Relaxed structures from a DFT study of an O vacancy near the interface of amorphous HfO2 on amorphous InGa3Zn2O8

They can include metastable forms and reference structures, such as a clean host or a free molecule. Learned potentials proposed many of the starting structures, and made any amorphous part.

A periodic cell (Ga30Hf40In10O159Zn20, charge +2), relaxed in r2SCAN:
259
Lattice="11 0 0 0 11 0 0 0 25.96" pbc="T T T"
Ga 0.806 4.84 0.308
O 0.616 1.358 0.378
Ga 1.81 9.347 0.595
O 4.241 0.001 0.677
O 4.463 5.765 0.706
O 0.612 7.974 0.807
O 3.468 8.469 0.92
O 10.243 5.834 0.998
Zn 4.72 1.874 1.098
In 9.731 2.43 1.122
O 7.646 10.032 1.315
O 7.197 5.765 1.55
Zn 7.243 0.894 1.752
O 1.813 5.495 1.752
Zn 7.058 7.92 1.77
In 9.726 9.858 1.873
O 0.988 10.361 1.936
Zn 5.732 4.575 2.126
Ga 4.497 9.768 2.113
Ga 1.367 1.293 2.163
O 3.114 2.02 2.228
O 6.201 2.611 2.169
Ga 0.495 6.771 2.33
O 9 7.808 2.258
O 0.562 3.052 2.392
O 9.319 0.876 2.5
Ga 8.864 5.566 2.499
In 3.454 6.775 2.479
O 8.85 3.695 2.554
Zn 2.64 3.832 2.765
O 5.245 8.058 2.851
O 5.729 0.05 3.011
O 1.688 7.867 3.179
O 4.25 4.913 3.374
O 3.308 10.146 3.472
O 10.53 5.805 3.597
Zn 7.558 2.817 3.679
Zn 4.016 0.968 3.766
Ga 1.466 9.665 3.753
Ga 0.166 4.084 3.925
O 10.274 9.625 3.989
O 1.144 0.742 4.072
O 8.048 6.073 4.178
In 10.063 0.792 4.548
In 9.042 7.916 4.469
Ga 6.725 10.635 4.486
O 1.898 4.312 4.581
Ga 5.448 7.865 4.721
O 7.098 8.873 4.681
O 7.991 0.977 4.938
O 3.471 6.914 4.861
O 10.225 2.966 5.038
O 6.554 3.561 5.081
Ga 3.484 5.069 5.187
O 3.642 1.967 5.29
Ga 7.195 5.183 5.523
O 1.611 9.326 5.611
O 5.874 6.418 5.731
O 5.853 0.218 5.994
In 1.889 1.182 6.055
Ga 2.76 8.03 6.136
Zn 5.04 2.88 6.187
O 9.729 7.861 6.427
O 4.579 8.675 6.35
O 10.803 0.294 6.559
Zn -0.001 9.278 6.702
Ga 7.438 1.077 6.79
Ga 10.441 3.379 6.819
O 4.07 4.518 6.852
O 7.956 5.162 7.223
Ga 4.747 10.348 7.15
O 1.043 2.613 7.322
O 10.546 5.128 7.288
Zn 5.66 7.212 7.433
O 3.038 10.983 7.419
O 6.299 2.307 7.569
O 9.08 2.283 7.557
Ga 9.124 6.589 7.615
O 2.051 7.414 7.715
O 8.313 10.718 7.779
Ga 9.92 0.606 8.214
O 7.415 7.611 8.241
Zn 0.943 5.86 8.27
In 7.694 3.589 8.645
O 5.79 10.376 8.645
O 0.398 9.791 8.662
Ga 4.206 4.643 8.79
O 4.556 6.624 8.898
Ga 7.463 9.384 8.876
Ga 2.202 10.299 8.921
Zn 1.778 2.62 9.022
Zn 5.455 1.527 9.191
O 3.773 2.843 9.155
O 10.211 6.881 9.199
Ga 2.864 7.364 9.464
O 6.027 4.592 9.591
O 2.375 5.438 9.597
O 3.479 9.148 9.585
O 1.957 0.745 9.984
O 9.914 0.98 10.038
O 7.199 2.002 10.046
Ga 10.73 8.659 10.016
O 8.963 9.295 10.142
In 6.335 6.616 10.204
O 8.882 4.14 10.41
O 6.447 8.805 10.507
O 1.347 7.815 10.613
Ga 9.569 5.851 10.665
Ga 4.888 9.873 10.675
O 4.855 0.7 10.809
O 1.115 3.11 10.75
Ga 8.312 0.896 11.01
Zn 0.488 0.415 11.141
In 3.307 1.966 11.23
O 8.162 6.826 11.205
Ga 1.835 4.763 11.392
Zn 7.19 3.437 11.47
O 3.533 4.001 11.688
O 10.994 5.319 11.678
Ga 7.978 8.752 11.711
O 5.046 6.698 11.851
O 0.1 9.581 11.883
In 10.237 3.133 11.983
O 7.747 10.632 12.223
O 4.534 9.377 12.398
O 8.298 2.086 12.49
Ga 4.707 5.074 12.504
Ga 1.133 8.018 12.509
O 10.902 1.259 12.794
O 2.128 6.31 12.848
O 2.742 0.908 12.935
O 6.263 4.179 12.886
Zn 5.688 8.052 13.187
O 1.274 3.691 13.309
O 10.585 7.377 13.423
O 7.596 8.202 13.418
Zn 10.347 10.378 13.469
Zn 3.406 10.188 13.603
O 9.706 4.198 13.782
Hf 0.276 5.498 13.858
Hf 7.405 0.756 14.055
Hf 1.448 1.895 14.082
O 2.091 8.599 14.094
O 4.358 5.223 14.373
Zn 8.884 7.319 14.546
O 5.69 2.003 14.58
Hf 3.195 6.888 14.719
O 8.923 10.626 14.753
Hf 5.869 4.004 14.923
O 4.928 7.915 14.979
O 0.571 10.889 15.08
O 6.103 10.583 15.231
O 8.391 2.086 15.344
O 1.7 5.611 15.388
O 2.895 2.325 15.502
O 7.458 5.011 15.541
O 3.332 10.501 15.528
O 10.135 5.892 15.628
O 0.156 2.353 15.66
Hf 9.3 3.953 15.798
Hf 4.574 0.983 15.979
Hf 9.903 0.826 16.108
O 7.906 7.717 16.228
Hf 1.574 9.478 16.16
Hf 6.16 8.835 16.413
O 2.698 7.655 16.627
O 10.996 8.1 16.685
O 5.431 3.925 16.893
Hf 1.809 3.028 17.131
O 0.023 4.136 17.147
Hf 0.719 6.213 17.07
O 5.873 1.141 17.504
O 10.201 10.372 17.494
Hf 7.006 5.663 17.605
O 5.474 7.118 17.553
O 8.562 4.293 17.681
Hf 9.164 8.505 17.714
O 7.541 9.741 17.799
O 9.513 1.81 17.909
O 3.486 1.973 17.907
O 2.168 10.138 17.897
O 4.986 9.613 17.975
O 2.227 4.833 18.061
Hf 3.737 8.004 18.438
O 1.043 1.796 18.523
Hf 5.297 2.81 18.603
O 8.287 6.862 18.691
Hf 10.071 3.613 18.936
O 10.778 5.794 18.942
O 1.696 7.532 19.01
O 6.375 4.618 19.216
Hf 6.419 10.924 19.171
Hf 10.103 0.386 19.261
Hf 2.708 0.535 19.284
O 10.172 8.512 19.529
O 6.94 2.001 19.593
O 3.844 6.366 19.751
Hf 1.741 5.643 19.93
O 4.645 0.912 19.953
O 3.269 9.4 20.103
O 8.373 10.778 20.08
O 0.731 3.91 20.339
O 8.863 4.481 20.324
O 0.859 10.885 20.251
Hf 9.47 6.556 20.416
O 9.938 2.025 20.485
Hf 1.014 8.824 20.504
O 4.767 3.48 20.572
Hf 7.157 3.561 20.835
O 6.155 9.812 20.963
O 2.513 1.809 21.071
O 0.413 6.883 21.287
O 8.071 7.766 21.317
Hf 4.579 5.461 21.42
Hf 0.625 2.253 21.486
O 2.544 5.569 21.827
Hf 8.125 9.706 21.817
O 6.556 5.127 21.941
Hf 4.379 9.153 21.865
O 10.274 9.57 21.933
Hf 4.298 2.039 22.014
O 5.237 7.297 22.084
O 2.261 8.537 22.205
O 9.161 5.789 22.4
O 6.439 2.267 22.476
O 4.248 0.05 22.567
O 4.197 3.966 22.985
Hf 7.273 6.752 22.953
O 0.269 3.46 23.078
Hf 1.598 6.885 23.11
O 0.483 0.954 23.215
O 7.264 8.744 23.531
O 8.682 10.84 23.537
Hf 10.664 10.196 23.759
Hf 9.8 4.637 23.865
O 0.205 8.217 23.974
O 4.269 8.975 24.037
O 3.112 1.741 24.089
O 3.116 6.409 24.374
Hf 6.863 2.183 24.492
O 8.04 3.847 24.451
O 5.81 5.982 24.461
O 0.33 5.854 24.589
Hf 3.826 10.878 24.606
O 6.004 0.307 24.694
Hf 1.207 2.229 24.678
O 8.55 6.464 24.724
Hf 4.05 4.555 24.877
O 1.856 10.252 24.965
Hf 7.489 10.006 25.179
Hf 4.663 7.499 25.353
O 5.359 3.058 25.501
O 10.596 3.548 25.548
O 2.246 3.874 25.481
Hf 10.151 7.437 25.498
O 9.593 9.461 25.57
Zn 7.231 5.312 25.667
O 8.129 1.409 25.907
O 6.329 8.392 25.957

A periodic cell (Ga30Hf40In10O159Zn20), relaxed in r2SCAN:
259
Lattice="11 0 0 0 11 0 0 0 25.96" pbc="T T T"
Ga 0.797 4.822 0.326
O 0.625 1.355 0.353
O 4.362 5.868 0.601
Ga 1.814 9.352 0.578
O 4.254 0.041 0.655
O 0.644 7.951 0.778
O 3.487 8.517 0.873
O 10.252 5.821 0.991
Zn 4.773 1.91 1.131
In 9.728 2.413 1.112
O 7.659 10.037 1.297
O 7.139 5.697 1.627
Zn 7.27 0.871 1.782
O 1.821 5.477 1.751
Zn 7.036 7.892 1.769
In 9.733 9.857 1.866
O 0.998 10.362 1.917
Ga 4.5 9.773 2.087
Ga 1.387 1.29 2.151
O 3.131 2.027 2.208
O 6.302 2.522 2.199
O 8.994 7.79 2.172
Ga 0.541 6.776 2.331
O 0.574 3.052 2.358
In 3.504 6.747 2.435
O 9.327 0.882 2.518
Ga 8.882 5.6 2.474
O 8.918 3.721 2.555
Zn 5.986 4.404 2.681
Zn 2.64 3.82 2.771
O 5.247 8.05 2.833
O 5.729 0.008 3.007
O 1.756 7.873 3.133
O 4.237 4.902 3.381
O 3.317 10.153 3.451
O 10.552 5.836 3.59
Zn 4.043 0.962 3.746
Ga 1.499 9.655 3.744
Zn 7.836 2.695 3.791
Ga 0.13 4.078 3.891
O 10.314 9.595 3.957
O 1.177 0.749 4.06
O 8.077 6.101 4.158
In 9.069 7.923 4.47
Ga 6.736 10.627 4.484
In 10.112 0.736 4.581
O 1.863 4.277 4.579
Ga 5.45 7.874 4.713
O 7.116 8.865 4.665
O 6.516 3.691 4.801
O 3.462 6.894 4.878
O 8.018 0.978 4.956
O 10.159 2.976 5.015
O 3.699 2 5.248
Ga 3.438 5.055 5.194
Ga 7.225 5.215 5.501
O 1.618 9.304 5.601
O 5.896 6.433 5.725
O 5.884 0.199 6.009
In 1.944 1.228 6.041
Zn 5.115 2.929 6.097
Ga 2.765 8.016 6.148
O 9.734 7.88 6.444
O 4.584 8.67 6.358
O 10.85 0.302 6.585
Zn 0.025 9.28 6.722
Ga 7.458 1.041 6.821
Ga 10.453 3.384 6.801
O 4.1 4.51 6.842
O 7.956 5.149 7.199
Ga 4.758 10.341 7.158
O 1.091 2.683 7.285
O 10.542 5.141 7.273
O 3.056 0.001 7.423
Zn 5.664 7.213 7.431
O 6.336 2.349 7.504
O 9.122 2.279 7.581
Ga 9.136 6.584 7.61
O 2.05 7.423 7.74
O 8.345 10.704 7.811
Ga 9.953 0.604 8.244
Zn 0.954 5.851 8.255
O 7.418 7.593 8.268
In 7.724 3.59 8.637
O 0.402 9.797 8.689
O 5.805 10.392 8.659
Ga 4.221 4.626 8.775
O 4.564 6.607 8.903
Ga 7.478 9.373 8.894
Ga 2.213 10.302 8.915
Zn 1.767 2.602 9.014
Zn 5.448 1.536 9.155
O 3.778 2.829 9.163
O 10.22 6.873 9.213
Ga 2.874 7.36 9.478
O 6.041 4.566 9.625
O 2.374 5.431 9.601
O 3.49 9.151 9.595
O 1.963 0.741 9.997
O 7.196 1.984 10.012
Ga 10.741 8.64 10.022
O 9.907 0.987 10.082
In 6.345 6.608 10.202
O 8.975 9.28 10.174
O 8.883 4.131 10.436
O 6.452 8.801 10.525
O 1.361 7.816 10.64
O 1.092 3.096 10.746
Ga 9.571 5.849 10.67
Ga 4.9 9.884 10.674
O 4.887 0.712 10.821
Ga 8.281 0.882 11.012
Zn 0.487 0.409 11.154
In 3.32 1.956 11.226
O 8.163 6.811 11.239
Zn 7.133 3.433 11.428
Ga 1.819 4.745 11.362
O 3.51 3.994 11.708
O 0.003 5.325 11.689
Ga 7.983 8.733 11.73
O 5.044 6.701 11.855
O 0.114 9.588 11.918
In 10.201 3.118 11.963
O 7.748 10.616 12.245
O 4.539 9.392 12.405
O 8.234 2.081 12.494
Ga 4.687 5.079 12.5
Ga 1.133 8.024 12.527
O 10.875 1.266 12.813
O 2.73 0.909 12.94
O 6.241 4.172 12.88
O 2.133 6.323 12.883
Zn 5.678 8.052 13.186
O 1.276 3.691 13.32
O 10.586 7.375 13.443
O 7.586 8.197 13.444
Zn 10.32 10.379 13.473
Zn 3.399 10.191 13.605
O 9.703 4.191 13.781
Hf 0.278 5.49 13.853
Hf 7.391 0.758 14.05
Hf 1.431 1.898 14.075
O 2.088 8.608 14.12
O 4.353 5.223 14.38
O 5.675 1.998 14.574
Zn 8.876 7.303 14.553
Hf 3.183 6.879 14.728
O 8.906 10.627 14.766
Hf 5.864 4 14.91
O 4.915 7.916 14.983
O 0.554 10.89 15.095
O 6.087 10.584 15.241
O 8.379 2.089 15.346
O 1.691 5.601 15.401
O 2.878 2.323 15.505
O 7.448 5.011 15.534
O 3.325 10.507 15.535
O 10.124 5.891 15.628
O 0.14 2.357 15.662
Hf 9.296 3.95 15.792
Hf 4.562 0.993 15.981
Hf 9.89 0.828 16.11
O 7.884 7.705 16.24
Hf 1.568 9.479 16.154
Hf 6.142 8.836 16.414
O 2.682 7.651 16.638
O 10.98 8.105 16.686
O 5.411 3.903 16.878
Hf 1.793 3.031 17.128
Hf 0.703 6.218 17.071
O 0.009 4.137 17.15
O 5.861 1.14 17.505
O 10.174 10.375 17.5
Hf 6.996 5.668 17.596
O 5.453 7.113 17.555
O 8.551 4.299 17.672
Hf 9.147 8.506 17.718
O 7.523 9.739 17.804
O 9.494 1.814 17.91
O 3.47 1.979 17.907
O 2.155 10.145 17.894
O 4.972 9.607 17.981
O 2.215 4.837 18.061
Hf 3.72 8.003 18.447
O 1.027 1.79 18.51
Hf 5.283 2.81 18.605
O 8.265 6.862 18.693
Hf 10.049 3.617 18.936
O 10.754 5.801 18.934
O 1.678 7.537 19.01
O 6.365 4.61 19.191
Hf 6.405 10.927 19.179
Hf 10.09 0.39 19.262
Hf 2.696 0.539 19.284
O 10.149 8.515 19.525
O 6.927 2.003 19.596
O 3.825 6.377 19.77
O 4.633 0.918 19.937
Hf 1.721 5.647 19.927
O 3.248 9.413 20.101
O 8.362 10.782 20.08
O 0.847 10.893 20.25
O 0.707 3.912 20.32
O 8.84 4.484 20.324
Hf 9.448 6.553 20.423
O 9.924 2.029 20.482
Hf 0.992 8.829 20.509
O 4.762 3.498 20.579
Hf 7.124 3.572 20.838
O 6.146 9.818 20.966
O 2.501 1.835 21.056
O 0.388 6.881 21.273
O 8.057 7.761 21.316
Hf 0.609 2.262 21.485
Hf 4.549 5.481 21.462
O 2.499 5.543 21.815
Hf 8.126 9.697 21.818
O 6.543 5.154 21.923
Hf 4.359 9.171 21.868
O 10.281 9.561 21.921
Hf 4.272 2.071 22.037
O 5.215 7.316 22.1
O 2.235 8.53 22.194
O 9.148 5.793 22.41
O 4.232 0.076 22.548
O 6.421 2.286 22.471
O 4.192 3.993 22.997
Hf 7.274 6.746 22.984
O 0.243 3.472 23.064
Hf 1.566 6.872 23.108
O 0.474 0.96 23.197
O 7.28 8.739 23.531
O 8.693 10.831 23.514
Hf 10.674 10.188 23.759
Hf 9.775 4.644 23.89
O 0.179 8.205 23.97
O 4.247 9.018 24.007
O 3.099 1.759 24.053
O 3.132 6.433 24.28
Hf 6.853 2.188 24.494
O 8.019 3.849 24.459
O 5.828 5.989 24.454
O 0.318 5.853 24.593
Hf 3.818 10.904 24.606
O 6.001 0.306 24.652
Hf 1.194 2.24 24.663
O 8.537 6.432 24.757
Hf 4.045 4.586 24.917
O 1.84 10.259 24.936
Hf 7.497 10.029 25.18
Hf 4.661 7.528 25.317
O 5.355 3.072 25.496
O 10.588 3.536 25.536
O 2.234 3.884 25.46
Hf 10.134 7.436 25.525
O 9.602 9.469 25.55
Zn 7.167 5.291 25.74
O 8.142 1.375 25.856
O 6.333 8.402 25.941

A periodic cell (Ga30Hf40In10O159Zn20, charge +1, net moment 1 μB), relaxed in r2SCAN:
259
Lattice="11 0 0 0 11 0 0 0 25.96" pbc="T T T"
O 6.328 8.409 -0.001
Ga 0.799 4.839 0.32
O 0.623 1.365 0.369
O 4.367 5.873 0.618
Ga 1.809 9.361 0.585
O 4.254 0.044 0.669
O 0.617 7.979 0.805
O 3.478 8.519 0.889
O 10.25 5.838 1.002
Zn 4.766 1.914 1.127
In 9.733 2.422 1.12
O 7.664 10.041 1.309
O 7.144 5.703 1.632
Zn 7.265 0.877 1.772
O 1.816 5.486 1.757
Zn 7.035 7.899 1.776
In 9.735 9.858 1.87
O 0.997 10.371 1.933
Ga 4.497 9.776 2.094
Ga 1.387 1.297 2.159
O 3.132 2.033 2.221
O 6.288 2.525 2.223
O 8.982 7.798 2.22
Ga 0.531 6.78 2.338
O 0.575 3.052 2.38
In 3.497 6.757 2.432
O 9.33 0.886 2.524
Ga 8.882 5.6 2.487
O 8.91 3.72 2.567
Zn 5.97 4.421 2.644
Zn 2.636 3.831 2.77
O 5.244 8.055 2.845
O 5.731 0.012 3.014
O 1.746 7.873 3.15
O 4.238 4.91 3.384
O 3.318 10.157 3.463
O 10.55 5.834 3.601
Zn 4.045 0.969 3.75
Ga 1.499 9.66 3.748
Zn 7.8 2.7 3.781
Ga 0.137 4.084 3.904
O 10.301 9.607 3.971
O 1.174 0.752 4.073
O 8.077 6.095 4.175
In 9.057 7.927 4.473
Ga 6.732 10.63 4.488
In 10.108 0.75 4.574
O 1.871 4.289 4.587
Ga 5.442 7.874 4.719
O 7.108 8.87 4.682
O 6.512 3.682 4.833
O 3.469 6.907 4.88
O 8.015 0.979 4.957
O 10.172 2.976 5.026
Ga 3.445 5.067 5.194
O 3.691 1.992 5.263
Ga 7.218 5.213 5.512
O 1.617 9.314 5.606
O 5.894 6.436 5.732
O 5.879 0.211 6.007
In 1.936 1.221 6.045
Zn 5.103 2.927 6.111
Ga 2.764 8.025 6.148
O 9.736 7.875 6.44
O 4.582 8.679 6.359
O 10.84 0.301 6.578
Zn 0.022 9.278 6.719
Ga 7.455 1.048 6.821
Ga 10.451 3.383 6.81
O 4.096 4.518 6.841
O 7.961 5.15 7.204
Ga 4.757 10.35 7.157
O 1.078 2.661 7.296
O 10.544 5.136 7.289
O 3.052 0 7.421
Zn 5.664 7.22 7.434
O 6.334 2.351 7.511
O 9.112 2.279 7.577
Ga 9.134 6.589 7.614
O 2.047 7.428 7.734
O 8.343 10.705 7.798
Ga 9.949 0.601 8.236
Zn 0.946 5.862 8.272
O 7.421 7.601 8.258
In 7.721 3.593 8.643
O 5.809 10.399 8.649
O 0.4 9.803 8.681
Ga 4.219 4.64 8.777
O 4.561 6.619 8.9
Ga 7.474 9.378 8.889
Ga 2.211 10.308 8.919
Zn 1.773 2.621 9.017
Zn 5.448 1.551 9.16
O 3.78 2.843 9.155
O 10.217 6.883 9.211
Ga 2.871 7.368 9.475
O 6.039 4.583 9.603
O 2.376 5.441 9.602
O 3.49 9.158 9.588
O 1.958 0.752 9.988
O 7.196 1.996 10.02
Ga 10.738 8.657 10.026
O 9.911 0.986 10.065
In 6.339 6.615 10.206
O 8.97 9.29 10.164
O 8.883 4.141 10.426
O 6.449 8.808 10.514
O 1.358 7.824 10.629
O 1.103 3.11 10.746
Ga 9.569 5.857 10.672
Ga 4.897 9.889 10.676
O 4.87 0.717 10.805
Ga 8.293 0.894 11.011
Zn 0.491 0.42 11.152
In 3.313 1.968 11.228
O 8.16 6.823 11.226
Zn 7.156 3.439 11.447
Ga 1.827 4.761 11.38
O 3.522 4.003 11.698
O 10.998 5.328 11.685
Ga 7.978 8.748 11.724
O 5.041 6.708 11.853
O 0.109 9.591 11.902
In 10.217 3.132 11.976
O 7.739 10.63 12.232
O 4.543 9.399 12.404
O 8.261 2.09 12.488
Ga 4.694 5.084 12.505
Ga 1.135 8.027 12.521
O 10.885 1.27 12.805
O 2.73 0.913 12.935
O 6.248 4.181 12.881
O 2.131 6.321 12.867
Zn 5.682 8.058 13.19
O 1.273 3.696 13.314
O 10.585 7.383 13.433
O 7.591 8.205 13.434
Zn 10.334 10.385 13.473
Zn 3.404 10.197 13.607
O 9.701 4.202 13.782
Hf 0.275 5.501 13.857
Hf 7.394 0.762 14.054
Hf 1.438 1.902 14.08
O 2.091 8.611 14.107
O 4.354 5.231 14.378
O 5.679 2.006 14.576
Zn 8.877 7.314 14.554
Hf 3.187 6.891 14.727
O 8.913 10.634 14.759
Hf 5.864 4.008 14.919
O 4.919 7.924 14.983
O 0.561 10.898 15.088
O 6.094 10.591 15.239
O 8.381 2.095 15.344
O 1.692 5.614 15.396
O 2.883 2.332 15.504
O 7.45 5.018 15.539
O 3.327 10.514 15.533
O 10.125 5.9 15.628
O 0.144 2.364 15.661
Hf 9.296 3.958 15.797
Hf 4.566 0.999 15.984
Hf 9.893 0.835 16.109
O 7.89 7.718 16.238
Hf 1.57 9.487 16.16
Hf 6.147 8.844 16.419
O 2.688 7.663 16.634
O 10.985 8.112 16.686
O 5.413 3.913 16.882
Hf 1.798 3.039 17.131
O 0.013 4.145 17.149
Hf 0.706 6.225 17.073
O 5.866 1.148 17.508
O 10.182 10.383 17.498
Hf 6.999 5.675 17.602
O 5.458 7.123 17.556
O 8.554 4.307 17.677
Hf 9.152 8.515 17.719
O 7.527 9.748 17.805
O 9.5 1.823 17.909
O 3.474 1.983 17.907
O 2.156 10.155 17.896
O 4.975 9.617 17.983
O 2.218 4.845 18.061
Hf 3.725 8.011 18.448
O 1.031 1.804 18.517
Hf 5.286 2.817 18.608
O 8.27 6.872 18.696
Hf 10.055 3.626 18.939
O 10.759 5.808 18.938
O 1.683 7.544 19.01
O 6.368 4.618 19.198
Hf 6.409 10.935 19.18
Hf 10.092 0.4 19.262
Hf 2.699 0.548 19.288
O 10.155 8.523 19.528
O 6.93 2.01 19.601
O 3.831 6.384 19.77
O 4.636 0.927 19.944
Hf 1.726 5.654 19.929
O 3.253 9.421 20.103
O 8.365 10.788 20.084
O 0.712 3.922 20.329
O 8.846 4.494 20.329
O 0.848 10.9 20.252
Hf 9.453 6.563 20.424
O 9.927 2.038 20.485
Hf 0.998 8.838 20.507
O 4.764 3.504 20.583
Hf 7.132 3.578 20.84
O 6.148 9.825 20.97
O 2.504 1.838 21.065
O 0.394 6.891 21.277
O 8.06 7.771 21.322
Hf 0.612 2.27 21.488
Hf 4.556 5.486 21.458
O 2.509 5.555 21.819
Hf 8.124 9.707 21.821
O 6.546 5.157 21.931
Hf 4.363 9.178 21.871
O 10.278 9.572 21.928
Hf 4.278 2.075 22.036
O 5.219 7.321 22.106
O 2.242 8.54 22.197
O 9.152 5.803 22.418
O 6.427 2.293 22.481
O 4.239 0.082 22.559
O 4.195 3.997 23.002
Hf 7.274 6.754 22.983
O 0.247 3.475 23.076
Hf 1.574 6.884 23.105
O 0.476 0.968 23.207
O 7.274 8.747 23.54
O 8.688 10.84 23.527
Hf 10.669 10.2 23.76
Hf 9.78 4.649 23.89
O 0.191 8.219 23.976
O 4.247 9.023 24.017
O 3.103 1.766 24.07
O 3.129 6.437 24.297
Hf 6.856 2.197 24.501
O 8.024 3.859 24.467
O 5.826 5.996 24.463
O 0.322 5.863 24.598
Hf 3.822 10.91 24.611
O 6.005 0.316 24.675
Hf 1.199 2.245 24.672
O 8.536 6.447 24.765
Hf 4.047 4.591 24.916
O 1.844 10.272 24.952
Hf 7.494 10.028 25.184
Hf 4.66 7.531 25.321
O 5.36 3.081 25.513
O 10.591 3.55 25.549
O 2.238 3.89 25.472
Hf 10.14 7.444 25.515
O 9.6 9.474 25.562
Zn 7.174 5.304 25.739
O 8.142 1.398 25.881
